Relaxed surfaces of Mn2Sc2O7 (Fd-3m)

Miller indices refer to the conventional cell with roughly a = 9.6 Å. A slab's termination, or an adsorbate's site, needn't be the most stable one. Unless it was free, the lattice is the bulk crystal's, which may come from another functional.

A (110) slab with OH added as an adsorbate (1 H, 12 Mn, 43 O and 12 Sc atoms, net moment 35 μB), relaxed in r2SCAN with the first 38 atoms held:
68
Lattice="6.7715 0 0 0 9.5763 0 0 0 25.6062" pbc="T T F"
O 0.149 1.084 6.335
O 3.237 1.084 6.335
Mn 1.693 2.155 6.617
Sc 5.079 2.423 6.667
O 0.341 3.495 6.774
O 3.045 3.495 6.774
O 5.079 4.256 7.794
O 1.693 5.455 8.124
O 5.079 8.194 8.067
Sc 3.389 9.56 8.143
Sc 6.768 9.56 8.143
Mn 0.066 4.661 8.165
Mn 3.32 4.661 8.165
O 1.693 8.45 8.176
O 5.079 1.344 8.287
O 1.693 1.541 8.259
O 3.657 6.014 9.475
O 6.5 6.014 9.475
O 0.198 3.575 9.567
O 3.187 3.575 9.567
Sc 1.693 7.15 9.671
Mn 5.079 7.276 9.712
Mn 1.693 2.41 9.916
Sc 5.079 2.278 10.026
O 3.653 8.389 10.123
O 6.504 8.389 10.123
O 0.293 1.235 10.202
O 3.092 1.235 10.202
O 5.079 0.785 11.553
O 1.693 3.25 11.553
O 5.079 3.666 11.553
Sc 3.473 5.026 11.553
Sc 6.684 5.026 11.553
O 1.693 6.032 11.553
O 5.079 6.432 11.553
O 1.693 8.778 11.553
Mn 0.035 9.539 11.553
Mn 3.351 9.539 11.553
O 0.289 1.215 12.928
O 3.111 1.229 12.927
O 3.655 8.392 12.975
O 6.515 8.376 12.973
Sc 5.077 2.289 13.081
Mn 1.699 2.397 13.239
Sc 1.682 7.141 13.439
Mn 5.079 7.282 13.402
O 0.193 3.569 13.54
O 3.184 3.591 13.525
O 3.636 6.037 13.634
O 6.487 6.012 13.644
Sc 0.029 0.036 14.808
Sc 3.377 0.051 14.896
O 5.102 1.41 14.851
O 1.71 1.601 14.887
Mn 3.292 4.69 14.915
O 1.697 8.483 14.904
Mn 0.047 4.628 14.956
O 1.665 5.451 14.987
O 5.091 8.249 15.004
O 5.046 4.323 15.31
O 0.254 3.461 16.34
O 3.031 3.538 16.311
Sc 4.924 2.536 16.456
Mn 1.765 2.164 16.718
O 0.231 1.122 16.777
O 3.309 1.113 16.787
O 1.797 2.556 18.477
H 2.179 1.809 18.953

A (110) slab with OH added as an adsorbate (1 H, 12 Mn, 43 O and 12 Sc atoms, net moment 35 μB), relaxed in r2SCAN with the first 38 atoms held:
68
Lattice="6.7715 0 0 0 9.5763 0 0 0 25.6062" pbc="T T F"
O 0.149 1.084 6.335
O 3.237 1.084 6.335
Mn 1.693 2.155 6.617
Sc 5.079 2.423 6.667
O 0.341 3.495 6.774
O 3.045 3.495 6.774
O 5.079 4.256 7.794
O 1.693 5.455 8.124
O 5.079 8.194 8.067
Sc 3.389 9.56 8.143
Sc 6.768 9.56 8.143
Mn 0.066 4.661 8.165
Mn 3.32 4.661 8.165
O 1.693 8.45 8.176
O 5.079 1.344 8.287
O 1.693 1.541 8.259
O 3.657 6.014 9.475
O 6.5 6.014 9.475
O 0.198 3.575 9.567
O 3.187 3.575 9.567
Sc 1.693 7.15 9.671
Mn 5.079 7.276 9.712
Mn 1.693 2.41 9.916
Sc 5.079 2.278 10.026
O 3.653 8.389 10.123
O 6.504 8.389 10.123
O 0.293 1.235 10.202
O 3.092 1.235 10.202
O 5.079 0.785 11.553
O 1.693 3.25 11.553
O 5.079 3.666 11.553
Sc 3.473 5.026 11.553
Sc 6.684 5.026 11.553
O 1.693 6.032 11.553
O 5.079 6.432 11.553
O 1.693 8.778 11.553
Mn 0.035 9.539 11.553
Mn 3.351 9.539 11.553
O 0.284 1.23 12.926
O 3.099 1.229 12.906
O 3.653 8.383 12.978
O 6.497 8.397 12.976
Sc 5.069 2.279 13.136
Mn 1.693 2.422 13.194
Sc 1.693 7.13 13.439
Mn 5.083 7.257 13.38
O 0.192 3.578 13.547
O 3.196 3.574 13.533
O 3.669 6.008 13.623
O 6.508 6.026 13.604
O 1.725 1.521 14.828
Sc 3.414 9.546 14.839
Sc 6.743 -0.001 14.854
O 5.051 1.371 14.906
Mn 3.319 4.65 14.947
Mn 0.076 4.685 14.945
O 1.706 5.475 14.948
O 1.68 8.471 14.897
O 5.086 8.205 15.01
O 5.082 4.402 15.388
O 2.982 3.43 16.261
O 0.427 3.554 16.285
Mn 1.775 2.031 16.497
Sc 5.327 2.645 16.649
O 2.982 0.926 16.845
O 0.267 1.175 16.778
O 5.029 2.893 18.472
H 4.715 2.694 19.351

A (110) slab (12 Mn, 42 O and 12 Sc atoms, net moment 36 μB), relaxed in r2SCAN with the first 38 atoms held:
66
Lattice="6.7715 0 0 0 9.5763 0 0 0 25.6062" pbc="T T F"
O 0.149 1.084 6.335
O 3.237 1.084 6.335
Mn 1.693 2.155 6.617
Sc 5.079 2.423 6.667
O 0.341 3.495 6.774
O 3.045 3.495 6.774
O 5.079 4.256 7.794
O 1.693 5.455 8.124
O 5.079 8.194 8.067
Sc 3.389 9.56 8.143
Sc 6.768 9.56 8.143
Mn 0.066 4.661 8.165
Mn 3.32 4.661 8.165
O 1.693 8.45 8.176
O 5.079 1.344 8.287
O 1.693 1.541 8.259
O 3.657 6.014 9.475
O 6.5 6.014 9.475
O 0.198 3.575 9.567
O 3.187 3.575 9.567
Sc 1.693 7.15 9.671
Mn 5.079 7.276 9.712
Mn 1.693 2.41 9.916
Sc 5.079 2.278 10.026
O 3.653 8.389 10.123
O 6.504 8.389 10.123
O 0.293 1.235 10.202
O 3.092 1.235 10.202
O 5.079 0.785 11.553
O 1.693 3.25 11.553
O 5.079 3.666 11.553
Sc 3.473 5.026 11.553
Sc 6.684 5.026 11.553
O 1.693 6.032 11.553
O 5.079 6.432 11.553
O 1.693 8.778 11.553
Mn 0.035 9.539 11.553
Mn 3.351 9.539 11.553
O 0.293 1.235 12.904
O 3.093 1.235 12.905
O 3.654 8.389 12.983
O 6.504 8.388 12.983
Sc 5.081 2.279 13.081
Mn 1.693 2.41 13.19
Sc 1.691 7.15 13.435
Mn 5.079 7.276 13.395
O 0.199 3.575 13.54
O 3.187 3.576 13.539
O 3.656 6.015 13.631
O 6.499 6.013 13.631
O 5.08 1.345 14.82
O 1.693 1.541 14.847
Mn 0.065 4.66 14.943
Mn 3.319 4.663 14.94
O 1.694 8.449 14.93
O 1.692 5.456 14.982
O 5.079 8.194 15.039
Sc 3.391 9.559 14.959
Sc 6.77 9.561 14.966
O 5.077 4.259 15.315
O 0.34 3.493 16.332
O 3.044 3.496 16.333
Sc 5.063 2.425 16.439
Mn 1.691 2.154 16.489
O 0.156 1.08 16.773
O 3.241 1.086 16.77

A (110) slab with O2H added as an adsorbate (1 H, 12 Mn, 44 O and 12 Sc atoms, net moment 35 μB), relaxed in r2SCAN with the first 38 atoms held:
69
Lattice="6.7715 0 0 0 9.5763 0 0 0 25.6062" pbc="T T F"
O 0.149 1.084 6.335
O 3.237 1.084 6.335
Mn 1.693 2.155 6.617
Sc 5.079 2.423 6.667
O 0.341 3.495 6.774
O 3.045 3.495 6.774
O 5.079 4.256 7.794
O 1.693 5.455 8.124
O 5.079 8.194 8.067
Sc 3.389 9.56 8.143
Sc 6.768 9.56 8.143
Mn 0.066 4.661 8.165
Mn 3.32 4.661 8.165
O 1.693 8.45 8.176
O 5.079 1.344 8.287
O 1.693 1.541 8.259
O 3.657 6.014 9.475
O 6.5 6.014 9.475
O 0.198 3.575 9.567
O 3.187 3.575 9.567
Sc 1.693 7.15 9.671
Mn 5.079 7.276 9.712
Mn 1.693 2.41 9.916
Sc 5.079 2.278 10.026
O 3.653 8.389 10.123
O 6.504 8.389 10.123
O 0.293 1.235 10.202
O 3.092 1.235 10.202
O 5.079 0.785 11.553
O 1.693 3.25 11.553
O 5.079 3.666 11.553
Sc 3.473 5.026 11.553
Sc 6.684 5.026 11.553
O 1.693 6.032 11.553
O 5.079 6.432 11.553
O 1.693 8.778 11.553
Mn 0.035 9.539 11.553
Mn 3.351 9.539 11.553
O 0.292 1.221 12.92
O 3.094 1.221 12.919
O 3.687 8.374 12.982
O 6.467 8.376 12.985
Mn 1.692 2.436 13.173
Sc 5.081 2.408 13.185
Mn 5.078 7.211 13.291
O 0.299 3.61 13.524
O 3.088 3.609 13.525
Sc 1.692 7.027 13.513
O 3.674 5.985 13.616
O 6.483 5.985 13.616
Sc 0.082 0.063 14.844
Sc 3.304 0.065 14.838
O 5.08 1.196 14.778
O 1.694 1.548 14.841
O 5.079 3.816 14.892
O 1.693 8.436 14.894
Mn 0.002 4.649 15.006
Mn 3.384 4.649 15.005
O 1.693 5.453 15.06
O 5.075 8.165 15.093
H 5.056 7.588 15.862
Sc 5.078 2.285 16.404
O 0.299 3.44 16.361
O 3.089 3.441 16.363
O 4.43 5.792 16.359
O 5.738 5.783 16.361
Mn 1.693 2.136 16.495
O 0.158 1.033 16.733
O 3.232 1.034 16.731

A (110) slab with O2H added as an adsorbate (1 H, 12 Mn, 44 O and 12 Sc atoms, net moment 35 μB), relaxed in r2SCAN with the first 38 atoms held:
69
Lattice="6.7715 0 0 0 9.5763 0 0 0 25.6062" pbc="T T F"
O 0.149 1.084 6.335
O 3.237 1.084 6.335
Mn 1.693 2.155 6.617
Sc 5.079 2.423 6.667
O 0.341 3.495 6.774
O 3.045 3.495 6.774
O 5.079 4.256 7.794
O 1.693 5.455 8.124
O 5.079 8.194 8.067
Sc 3.389 9.56 8.143
Sc 6.768 9.56 8.143
Mn 0.066 4.661 8.165
Mn 3.32 4.661 8.165
O 1.693 8.45 8.176
O 5.079 1.344 8.287
O 1.693 1.541 8.259
O 3.657 6.014 9.475
O 6.5 6.014 9.475
O 0.198 3.575 9.567
O 3.187 3.575 9.567
Sc 1.693 7.15 9.671
Mn 5.079 7.276 9.712
Mn 1.693 2.41 9.916
Sc 5.079 2.278 10.026
O 3.653 8.389 10.123
O 6.504 8.389 10.123
O 0.293 1.235 10.202
O 3.092 1.235 10.202
O 5.079 0.785 11.553
O 1.693 3.25 11.553
O 5.079 3.666 11.553
Sc 3.473 5.026 11.553
Sc 6.684 5.026 11.553
O 1.693 6.032 11.553
O 5.079 6.432 11.553
O 1.693 8.778 11.553
Mn 0.035 9.539 11.553
Mn 3.351 9.539 11.553
O 0.287 1.214 12.92
O 3.106 1.221 12.94
O 3.654 8.382 12.97
O 6.514 8.377 12.978
Sc 5.081 2.293 13.085
Mn 1.689 2.39 13.233
Sc 1.693 7.142 13.435
Mn 5.079 7.278 13.398
O 0.196 3.574 13.535
O 3.182 3.575 13.554
O 3.643 6.023 13.629
O 6.493 6.011 13.637
Sc 0.015 0.002 14.813
O 5.127 1.394 14.841
Sc 3.374 0.057 14.92
O 1.656 1.598 14.89
Mn 3.308 4.697 14.924
O 1.7 8.476 14.906
Mn 0.056 4.64 14.952
O 1.677 5.459 14.991
O 5.084 8.231 15.008
O 5.058 4.295 15.298
O 0.285 3.462 16.337
O 3.058 3.581 16.386
Sc 4.943 2.499 16.453
Mn 1.768 2.257 16.653
O 3.329 1.139 16.751
O 0.155 0.963 16.873
H 0.289 0.476 17.697
O 1.767 2.609 18.546
O 1.414 1.624 19.269

A (110) slab with O2H added as an adsorbate (1 H, 12 Mn, 44 O and 12 Sc atoms, net moment 38.4 μB), relaxed in r2SCAN with the first 38 atoms held:
69
Lattice="6.7715 0 0 0 9.5763 0 0 0 25.6062" pbc="T T F"
O 0.149 1.084 6.335
O 3.237 1.084 6.335
Mn 1.693 2.155 6.617
Sc 5.079 2.423 6.667
O 0.341 3.495 6.774
O 3.045 3.495 6.774
O 5.079 4.256 7.794
O 1.693 5.455 8.124
O 5.079 8.194 8.067
Sc 3.389 9.56 8.143
Sc 6.768 9.56 8.143
Mn 0.066 4.661 8.165
Mn 3.32 4.661 8.165
O 1.693 8.45 8.176
O 5.079 1.344 8.287
O 1.693 1.541 8.259
O 3.657 6.014 9.475
O 6.5 6.014 9.475
O 0.198 3.575 9.567
O 3.187 3.575 9.567
Sc 1.693 7.15 9.671
Mn 5.079 7.276 9.712
Mn 1.693 2.41 9.916
Sc 5.079 2.278 10.026
O 3.653 8.389 10.123
O 6.504 8.389 10.123
O 0.293 1.235 10.202
O 3.092 1.235 10.202
O 5.079 0.785 11.553
O 1.693 3.25 11.553
O 5.079 3.666 11.553
Sc 3.473 5.026 11.553
Sc 6.684 5.026 11.553
O 1.693 6.032 11.553
O 5.079 6.432 11.553
O 1.693 8.778 11.553
Mn 0.035 9.539 11.553
Mn 3.351 9.539 11.553
O 0.291 1.209 12.928
O 3.108 1.21 12.941
O 3.663 8.392 12.973
O 6.513 8.367 12.974
Sc 5.043 2.298 13.103
Mn 1.719 2.433 13.196
Sc 1.681 7.131 13.447
Mn 5.072 7.267 13.383
O 0.2 3.572 13.55
O 3.194 3.56 13.543
O 3.63 6.041 13.625
O 6.482 5.998 13.627
Sc 6.764 9.569 14.781
Sc 3.413 0.014 14.909
O 5.127 1.397 14.882
O 1.684 1.578 14.87
O 1.704 8.492 14.897
Mn 0.054 4.658 14.965
Mn 3.306 4.778 14.988
O 5.087 8.227 15.011
O 1.642 5.526 15.054
O 5.065 4.37 15.408
O 0.313 3.387 16.318
O 3.01 3.551 16.412
Mn 1.782 2.211 16.496
Sc 4.913 2.562 16.504
O 3.264 1.121 16.777
O 0.306 0.896 16.883
H 0.526 0.261 17.572
O 5.113 2.798 18.75
O 5.654 1.986 19.513
